Relaxed structures: Pm-3m NiAl(110) on I41/a SrAu2O4(110)

8 cells of NiAl(110) on 2 of SrAu2O4(110), with [1-12] along [1-11]; the film is strained by +0.6% and −4.2% in the plane and +1.2% along its normal. The learned potential PET-MAD placed the film on the substrate, for up to three pairs of terminations. DFT then relaxed up to 6 Å on each side of the interface, with the rest of the substrate held and the rest of the film rigid, and the same atoms of each slab alone.

The interface (48 Al, 36 Au, 48 Ni, 72 O and 18 Sr atoms), relaxed in r2SCAN+rVV10:
222
Lattice="6.7145 0 0 -2.0689 13.2686 0 0 0 46.08" pbc="T T F"
Au 0.878 2.784 7.087
Au -0.156 9.419 7.087
O 2.273 1.51 7.407
O 1.238 8.145 7.407
O 5.891 2.565 7.833
O 4.857 9.199 7.833
Sr 5.562 6.555 8.237
Sr 4.528 13.19 8.237
O 4.19 0.117 8.469
O 3.156 6.751 8.469
O 4.472 4.502 8.889
O 3.438 11.136 8.889
Au 3.2 1.682 9.161
Au 2.604 4.982 9.197
Au 2.166 8.316 9.161
Au 1.57 11.617 9.197
O 0.694 5.542 9.674
O -0.34 12.176 9.674
O 2.1 3.187 9.929
O 1.065 9.821 9.929
Sr 6.158 3.355 10.243
Sr 5.124 9.99 10.243
O -0.01 0.774 10.597
O -1.044 7.408 10.597
O 4.2 1.76 10.898
O 3.166 8.395 10.898
Au 1.671 0.002 11.358
Au 5.03 0.007 11.399
Au 0.637 6.636 11.358
Au 3.995 6.641 11.399
O 4.813 4.882 11.919
O 3.778 11.516 11.919
O 2.309 5.877 12.171
O 1.274 12.511 12.171
Sr 2.825 3.318 12.418
Sr 1.791 9.952 12.418
O 0.241 3.437 12.761
O -0.793 10.071 12.761
O 1.606 1.11 13.049
O 0.572 7.744 13.049
Au -0.259 1.659 13.557
Au -0.776 4.976 13.557
Au -1.293 8.293 13.557
Au -1.81 11.61 13.557
O 4.591 2.207 14.065
O 3.556 8.841 14.065
O 4.922 6.515 14.353
O 3.887 13.149 14.353
Sr 3.357 0 14.649
Sr 2.323 6.634 14.649
O 2.841 4.085 14.944
O 1.807 10.719 14.944
O 0.332 5.075 15.233
O -0.702 11.71 15.233
Au 1.161 3.317 15.741
Au 4.519 3.317 15.741
Au 0.127 9.952 15.741
Au 3.484 9.952 15.741
O 1.991 1.559 16.248
O 0.956 8.193 16.248
O 6.196 2.55 16.537
O 5.162 9.184 16.537
Sr 0 0 16.832
Sr -1.034 6.634 16.832
O 4.116 0.119 17.128
O 3.081 6.754 17.128
O 4.446 4.427 17.416
O 3.412 11.062 17.416
Au 3.099 1.659 17.924
Au 2.581 4.976 17.924
Au 2.064 8.293 17.924
Au 1.547 11.61 17.924
O 0.716 5.524 18.432
O -0.318 12.159 18.432
O 2.082 3.198 18.72
O 1.047 9.832 18.72
Sr -0.517 3.317 19.016
Sr -1.552 9.952 19.016
O 0.001 0.768 19.311
O -1.033 7.402 19.311
O 4.207 1.758 19.6
O 3.172 8.393 19.6
Au 1.679 0 20.107
Au 5.036 0 20.107
Au 0.644 6.634 20.107
Au 4.001 6.634 20.107
O 4.831 4.876 20.615
O 3.796 11.51 20.615
O 2.322 5.867 20.904
O 1.287 12.501 20.904
Sr 2.837 3.327 21.184
Sr 1.828 9.936 21.188
O 0.23 3.427 21.511
O -0.784 10.111 21.513
O 1.579 1.116 21.777
O 0.592 7.755 21.781
Au -1.292 8.325 22.24
Au 6.432 1.663 22.31
Au -0.766 4.985 22.27
Au 4.866 11.609 22.306
O 3.581 8.855 22.678
O 4.583 2.196 22.879
O 4.906 6.538 23.01
O 3.834 13.151 23.103
Sr 3.318 0.011 23.266
Sr 2.355 6.725 23.302
O 2.858 4.144 23.647
O 1.73 10.751 23.703
O 0.389 5.125 23.931
O -0.734 11.754 23.982
Au 1.201 3.365 24.458
Au 4.533 3.418 24.466
Au 0.094 10.02 24.549
Au 3.387 10.052 24.639
O 2.079 1.584 24.888
O 1.03 8.331 25.083
O 6.217 2.619 25.236
Sr -0.87 6.802 25.257
Sr 0.176 0.125 25.395
O 5.107 9.34 25.584
O 4.373 4.852 25.85
Au 3.035 2.003 26.756
Au 1.841 9.684 26.793
Al 4.968 9.798 27.328
O -1.209 11.512 27.384
O 5.887 0.587 27.558
Al 4.45 4.89 27.581
O 5.618 6.288 27.68
Al 4.418 0.24 28.528
Al 0.196 11.643 28.52
Al -0.068 1.895 28.558
Al 2.176 3.528 28.638
Al 0.271 6.718 28.723
Al 2.479 8.347 28.707
Ni 4.695 7.703 28.784
Ni 2.44 10.96 28.85
Ni 2.227 1.004 28.935
Ni 4.424 2.822 28.876
Ni -0.064 4.247 28.906
Ni 2.487 5.893 28.893
Ni 0.218 9.169 28.864
Ni 4.66 12.574 28.881
Ni 1.323 12.581 30.644
Ni 5.622 0.947 30.7
Ni 3.557 9.256 30.715
Ni -0.92 10.939 30.693
Al 1.144 0.123 30.823
Al 3.416 1.812 30.835
Ni 1.174 2.597 30.76
Al 5.648 3.443 30.839
Ni 3.443 4.31 30.798
Al 1.217 5.09 30.792
Al 3.546 6.78 30.789
Ni 1.293 7.589 30.794
Al -0.939 8.451 30.796
Al 1.311 10.091 30.799
Al 3.557 11.729 30.812
Ni 5.744 5.956 30.856
Al 4.517 0.124 32.8
Ni 2.29 0.952 32.842
Al 0.056 1.78 32.815
Al 2.323 3.449 32.822
Ni 0.104 4.264 32.83
Al 4.587 5.105 32.843
Ni 2.367 5.946 32.791
Al 0.149 6.771 32.846
Ni 4.642 7.597 32.822
Al 2.42 8.439 32.816
Ni 0.185 9.258 32.835
Al 4.669 10.086 32.801
Ni 2.434 10.911 32.842
Al 0.205 11.739 32.789
Ni 4.682 12.563 32.842
Ni 4.543 2.618 32.853
Al 1.17 0.133 34.868
Ni 5.657 0.963 34.876
Al 3.429 1.792 34.868
Ni 1.202 2.622 34.876
Al 5.689 3.45 34.868
Ni 3.462 4.28 34.876
Al 1.233 5.109 34.868
Ni 5.721 5.939 34.876
Al 3.493 6.768 34.868
Ni 1.266 7.597 34.876
Al -0.962 8.426 34.868
Ni 3.525 9.256 34.876
Al 1.297 10.085 34.868
Ni -0.93 10.915 34.876
Al 3.556 11.743 34.868
Ni 1.329 12.573 34.876
Al 4.527 0.134 36.917
Ni 2.3 0.963 36.869
Al 0.072 1.792 36.917
Ni 4.559 2.622 36.869
Al 2.331 3.451 36.917
Ni 0.104 4.28 36.869
Al 4.59 5.109 36.917
Ni 2.363 5.939 36.869
Al 0.135 6.768 36.917
Ni 4.622 7.597 36.869
Al 2.394 8.427 36.917
Ni 0.167 9.256 36.869
Al 4.654 10.085 36.917
Ni 2.427 10.914 36.869
Al 0.199 11.744 36.917
Ni 4.686 12.573 36.869
Ni 5.657 0.964 38.861
Ni 1.202 2.622 38.861
Ni 3.462 4.281 38.861
Ni 5.721 5.939 38.861
Ni 1.266 7.598 38.861
Ni 3.525 9.256 38.861
Ni -0.93 10.915 38.861
Ni 1.329 12.573 38.861
Al 1.171 0.135 39.023
Al 3.43 1.794 39.023
Al 5.689 3.452 39.023
Al 1.234 5.111 39.023
Al 3.494 6.77 39.023
Al -0.962 8.428 39.023
Al 1.298 10.087 39.023
Al 3.557 11.745 39.023

The strained slab of Pm-3m NiAl(110) alone (48 Al and 48 Ni atoms), relaxed in r2SCAN+rVV10:
96
Lattice="6.7145 0 0 -2.0689 13.2686 0 0 0 24" pbc="T T F"
Al 4.538 0.124 6.773
Al 0.083 1.782 6.773
Al 2.342 3.441 6.773
Al 4.602 5.099 6.773
Al 0.146 6.758 6.773
Al 2.406 8.416 6.773
Al 4.665 10.075 6.773
Al 0.21 11.733 6.773
Ni 2.311 0.953 7.004
Ni 4.57 2.611 7.004
Ni 0.115 4.27 7.004
Ni 2.374 5.928 7.004
Ni 4.633 7.587 7.004
Ni 0.178 9.246 7.004
Ni 2.438 10.904 7.004
Ni 4.697 12.563 7.004
Al 1.181 0.124 8.932
Ni 5.668 0.953 8.937
Al 3.44 1.782 8.932
Ni 1.213 2.611 8.937
Al 5.699 3.441 8.932
Ni 3.472 4.27 8.937
Al 1.244 5.099 8.932
Ni 5.731 5.928 8.937
Al 3.504 6.758 8.932
Ni 1.276 7.587 8.937
Al -0.952 8.416 8.932
Ni 3.535 9.246 8.937
Al 1.308 10.075 8.932
Ni -0.92 10.904 8.937
Al 3.567 11.733 8.932
Ni 1.34 12.563 8.937
Al 4.538 0.124 10.976
Ni 2.311 0.953 10.963
Al 0.083 1.782 10.976
Ni 4.57 2.611 10.963
Al 2.342 3.441 10.976
Ni 0.115 4.27 10.963
Al 4.602 5.099 10.976
Ni 2.374 5.928 10.963
Al 0.146 6.758 10.976
Ni 4.633 7.587 10.963
Al 2.406 8.416 10.976
Ni 0.178 9.246 10.963
Al 4.665 10.075 10.976
Ni 2.437 10.904 10.963
Al 0.21 11.733 10.976
Ni 4.697 12.563 10.963
Al 1.18 0.123 13.013
Ni 5.668 0.953 13.021
Al 3.44 1.782 13.013
Ni 1.213 2.612 13.021
Al 5.699 3.44 13.013
Ni 3.472 4.27 13.021
Al 1.244 5.099 13.013
Ni 5.731 5.929 13.021
Al 3.503 6.758 13.013
Ni 1.276 7.587 13.021
Al -0.952 8.416 13.013
Ni 3.535 9.246 13.021
Al 1.307 10.075 13.013
Ni -0.92 10.905 13.021
Al 3.567 11.733 13.013
Ni 1.34 12.563 13.021
Ni 2.31 0.953 15.014
Ni 4.57 2.612 15.014
Ni 0.114 4.27 15.014
Ni 2.374 5.929 15.014
Ni 4.633 7.587 15.014
Ni 0.178 9.246 15.014
Ni 2.437 10.904 15.014
Ni 4.697 12.563 15.014
Al 4.537 0.124 15.062
Al 0.082 1.782 15.062
Al 2.342 3.441 15.062
Al 4.601 5.099 15.062
Al 0.146 6.758 15.062
Al 2.405 8.417 15.062
Al 4.664 10.075 15.062
Al 0.209 11.734 15.062
Ni 5.668 0.954 17.006
Ni 1.213 2.612 17.006
Ni 3.472 4.271 17.006
Ni 5.731 5.929 17.006
Ni 1.276 7.588 17.006
Ni 3.535 9.246 17.006
Ni -0.92 10.905 17.006
Ni 1.34 12.564 17.006
Al 1.181 0.125 17.168
Al 3.441 1.784 17.168
Al 5.7 3.442 17.168
Al 1.245 5.101 17.168
Al 3.504 6.76 17.168
Al -0.951 8.418 17.168
Al 1.308 10.077 17.168
Al 3.568 11.735 17.168
